Relaxed structures from a DFT study of W at the Σ11 (113)[1-10] symmetric tilt grain boundary in fcc Rh

They can include metastable forms and reference structures, such as a clean host or a free molecule. Learned potentials proposed many of the starting structures, and made any amorphous part.

A bicrystal and its third vector (Rh167W), relaxed in r2SCAN:
168
Lattice="9.4061 4.4566 -0.0006 0 8.9132 -0.0012 0 -0.0037 27.7536" pbc="T T T"
Rh 1.343 3.236 -0.001
Rh 4.03 3.234 0
Rh 6.718 3.237 0.002
Rh 2.687 7.692 0
Rh 5.374 7.693 0.001
Rh 8.063 7.691 -0.001
Rh 9.405 12.149 0
Rh 0 1.211 1.268
Rh 1.343 5.666 1.27
Rh 4.03 5.666 1.267
Rh 6.718 5.669 1.268
Rh 2.686 10.124 1.266
Rh 5.374 10.125 1.268
Rh 8.062 10.123 1.267
Rh -0.001 3.648 2.327
Rh 2.687 3.648 2.326
Rh 5.376 3.65 2.331
Rh 1.343 8.105 2.325
Rh 4.03 8.104 2.323
Rh 6.716 8.107 2.33
Rh 8.062 12.561 2.323
Rh 1.343 1.625 3.508
Rh 0 6.083 3.508
Rh 2.686 6.083 3.507
Rh 5.373 6.082 3.505
Rh 8.063 6.083 3.506
Rh 4.03 10.539 3.506
Rh 6.719 10.539 3.505
Rh 1.343 4.048 4.646
Rh 4.03 4.05 4.646
Rh 6.718 4.049 4.643
Rh 0.001 8.506 4.646
Rh 2.685 8.506 4.646
Rh 5.374 8.506 4.642
Rh 8.063 8.507 4.645
Rh 2.688 2.023 5.792
Rh 1.343 6.483 5.795
Rh 4.03 6.481 5.789
Rh 6.717 6.482 5.789
Rh 9.404 6.48 5.792
Rh 5.375 10.939 5.789
Rh 8.063 10.938 5.789
Rh 2.689 4.457 6.938
Rh 5.375 4.454 6.939
Rh 8.047 4.453 6.917
Rh 1.343 8.919 6.944
Rh 4.045 8.91 6.917
Rh 6.718 8.911 6.939
Rh 9.403 8.914 6.938
Rh 1.343 2.434 8.08
Rh 4.03 2.43 8.086
Rh 0 6.895 8.083
Rh 2.686 6.895 8.083
Rh 5.376 6.89 8.087
Rh 8.062 6.887 8.085
Rh 6.716 11.347 8.087
Rh 0.011 0.411 9.248
Rh 1.343 4.846 9.222
Rh 4.035 4.883 9.223
Rh 6.721 4.866 9.232
Rh 2.675 9.324 9.246
Rh 5.371 9.323 9.232
Rh 8.058 9.34 9.223
Rh 0.004 2.818 10.369
Rh 2.682 2.818 10.368
Rh 5.375 2.834 10.373
Rh 1.343 7.299 10.372
Rh 4.028 7.289 10.369
Rh 6.717 7.291 10.371
Rh 8.064 11.746 10.369
Rh 8.079 5.269 11.549
Rh 4.013 9.726 11.549
W 1.343 0.809 11.579
Rh 0.013 5.264 11.558
Rh 2.673 5.264 11.557
Rh 5.344 5.268 11.555
Rh 6.748 9.725 11.555
Rh 1.343 3.217 12.602
Rh 4.03 3.249 12.612
Rh 6.719 3.246 12.609
Rh 0.006 7.717 12.604
Rh 2.68 7.717 12.604
Rh 5.374 7.703 12.608
Rh 8.062 7.705 12.611
Rh 0.009 1.226 13.866
Rh 4.043 5.642 13.894
Rh 1.343 5.711 13.895
Rh 6.721 5.674 13.882
Rh 2.677 10.139 13.865
Rh 5.372 10.131 13.882
Rh 8.049 10.098 13.894
Rh 4.033 3.236 15.149
Rh 6.719 3.242 15.145
Rh 2.693 7.701 15.146
Rh 5.373 7.699 15.144
Rh 8.059 7.693 15.148
Rh 9.399 12.157 15.146
Rh 1.343 3.252 15.151
Rh 1.343 0.807 16.201
Rh -0.001 5.261 16.201
Rh 2.687 5.261 16.2
Rh 5.375 5.262 16.211
Rh 8.053 5.255 16.219
Rh 4.039 9.712 16.219
Rh 6.717 9.718 16.211
Rh 2.688 2.823 17.388
Rh 5.376 2.825 17.39
Rh 1.343 7.281 17.388
Rh 4.03 7.28 17.388
Rh 6.716 7.282 17.389
Rh 9.405 7.28 17.388
Rh 8.062 11.737 17.388
Rh 0 0.4 18.526
Rh 1.343 4.858 18.527
Rh 4.029 4.857 18.527
Rh 6.717 4.858 18.53
Rh 2.686 9.313 18.524
Rh 5.375 9.314 18.53
Rh 8.063 9.313 18.527
Rh 1.343 2.426 19.671
Rh 4.029 2.425 19.673
Rh 0 6.883 19.672
Rh 2.686 6.883 19.671
Rh 5.374 6.883 19.673
Rh 8.063 6.881 19.672
Rh 6.719 11.339 19.673
Rh 8.063 4.45 20.82
Rh 2.687 4.45 20.818
Rh 5.376 4.451 20.815
Rh 1.343 8.907 20.817
Rh 4.029 8.907 20.82
Rh 6.716 8.908 20.815
Rh 9.405 8.907 20.818
Rh 0 2.018 21.964
Rh 2.686 2.018 21.963
Rh 1.343 6.474 21.964
Rh 4.03 6.474 21.963
Rh 6.719 6.475 21.964
Rh 5.374 10.932 21.964
Rh 8.062 10.93 21.963
Rh 1.343 4.043 23.109
Rh 4.03 4.042 23.11
Rh 6.717 4.043 23.109
Rh -0.001 8.499 23.11
Rh 2.687 8.499 23.11
Rh 5.375 8.499 23.108
Rh 8.062 8.499 23.108
Rh 1.343 1.62 24.247
Rh -0.001 6.076 24.248
Rh 2.687 6.076 24.247
Rh 5.374 6.076 24.246
Rh 8.062 6.076 24.247
Rh 4.03 10.532 24.247
Rh 6.718 10.533 24.246
Rh -0.001 3.641 25.429
Rh 2.687 3.641 25.428
Rh 5.374 3.641 25.43
Rh 1.343 8.097 25.429
Rh 4.031 8.097 25.429
Rh 6.718 8.097 25.429
Rh 8.061 12.554 25.429
Rh -0.001 1.202 26.486
Rh 1.343 5.66 26.487
Rh 4.031 5.658 26.487
Rh 6.718 5.659 26.486
Rh 2.687 10.115 26.485
Rh 5.374 10.115 26.486
Rh 8.061 10.114 26.487

A bicrystal and its third vector (Rh71W), relaxed in r2SCAN:
72
Lattice="4.0312 4.4566 -0.0015 -4.0312 4.4566 -0.0015 -0.0001 -0.0095 27.7713" pbc="T T T"
Rh -1.345 3.238 -0.003
Rh 1.344 3.239 0
Rh 0.002 7.695 -0.004
Rh -0.001 1.214 1.267
Rh -1.342 5.67 1.264
Rh 1.344 5.672 1.266
Rh -2.687 3.652 2.326
Rh 0.002 3.651 2.329
Rh 2.686 3.651 2.327
Rh -1.343 1.628 3.506
Rh 1.344 1.626 3.503
Rh 0 6.084 3.505
Rh -1.345 4.05 4.647
Rh 1.344 4.051 4.641
Rh 0.002 8.507 4.645
Rh -0.001 2.023 5.792
Rh -1.342 6.48 5.789
Rh 1.344 6.487 5.791
Rh -2.687 4.465 6.941
Rh 0.012 4.452 6.922
Rh 2.676 4.452 6.922
Rh -1.349 2.436 8.091
Rh 1.344 2.444 8.086
Rh 0.006 6.892 8.09
Rh 0.019 0.432 9.242
Rh -1.362 4.889 9.239
Rh 1.344 4.853 9.231
Rh 0.008 2.826 10.379
Rh -1.352 7.282 10.376
Rh 1.344 7.3 10.374
W -2.687 5.265 11.587
Rh -0.033 5.269 11.562
Rh 2.721 5.269 11.562
Rh 1.344 3.217 12.616
Rh -1.353 3.252 12.613
Rh 0.01 7.709 12.612
Rh 0.021 1.189 13.897
Rh -1.364 5.645 13.894
Rh 1.344 5.696 13.905
Rh -1.341 3.226 15.156
Rh 1.344 3.239 15.158
Rh -0.002 7.683 15.154
Rh 0.008 5.244 16.229
Rh 2.68 5.244 16.229
Rh -2.687 5.254 16.225
Rh -0.001 2.811 17.402
Rh -1.342 7.267 17.399
Rh 1.344 7.271 17.403
Rh 0.002 0.387 18.545
Rh -1.345 4.844 18.542
Rh 1.344 4.847 18.543
Rh -1.343 2.414 19.688
Rh 1.344 2.415 19.688
Rh 0 6.871 19.687
Rh -2.687 4.44 20.832
Rh 0.002 4.439 20.832
Rh 2.686 4.439 20.832
Rh 0 2.006 21.98
Rh -1.343 6.463 21.977
Rh 1.344 6.463 21.98
Rh -1.345 4.031 23.126
Rh 1.344 4.031 23.123
Rh 0.002 8.487 23.125
Rh -1.343 1.608 24.265
Rh 1.344 1.609 24.263
Rh 0 6.065 24.263
Rh -2.687 3.631 25.446
Rh 0.001 3.631 25.445
Rh 2.687 3.631 25.444
Rh 0 1.192 26.506
Rh -1.343 5.648 26.503
Rh 1.344 5.648 26.504

A bicrystal and its third vector (Rh23W), relaxed in r2SCAN:
24
Lattice="2.6874 0 0 1.3437 4.4566 -0.0024 -0.0001 -0.0148 27.8178" pbc="T T T"
Rh 2.686 1.218 1.261
Rh 2.686 3.653 2.324
Rh 1.342 1.627 3.495
Rh 1.342 4.051 4.636
Rh 2.686 2.023 5.785
Rh 2.686 4.452 6.909
Rh 1.342 2.444 8.088
Rh 2.686 0.43 9.254
Rh 2.686 2.832 10.38
W 1.342 0.817 11.605
Rh 1.342 3.227 12.639
Rh 2.686 1.205 13.941
Rh 1.342 3.233 15.192
Rh 1.342 0.783 16.283
Rh 2.686 2.8 17.442
Rh 2.686 0.379 18.589
Rh 1.342 2.407 19.731
Rh 2.686 4.432 20.872
Rh 2.686 1.997 22.021
Rh 1.342 4.022 23.169
Rh 1.342 1.601 24.304
Rh 2.686 3.622 25.486
Rh 2.686 1.179 26.546
Rh 1.342 3.224 27.807
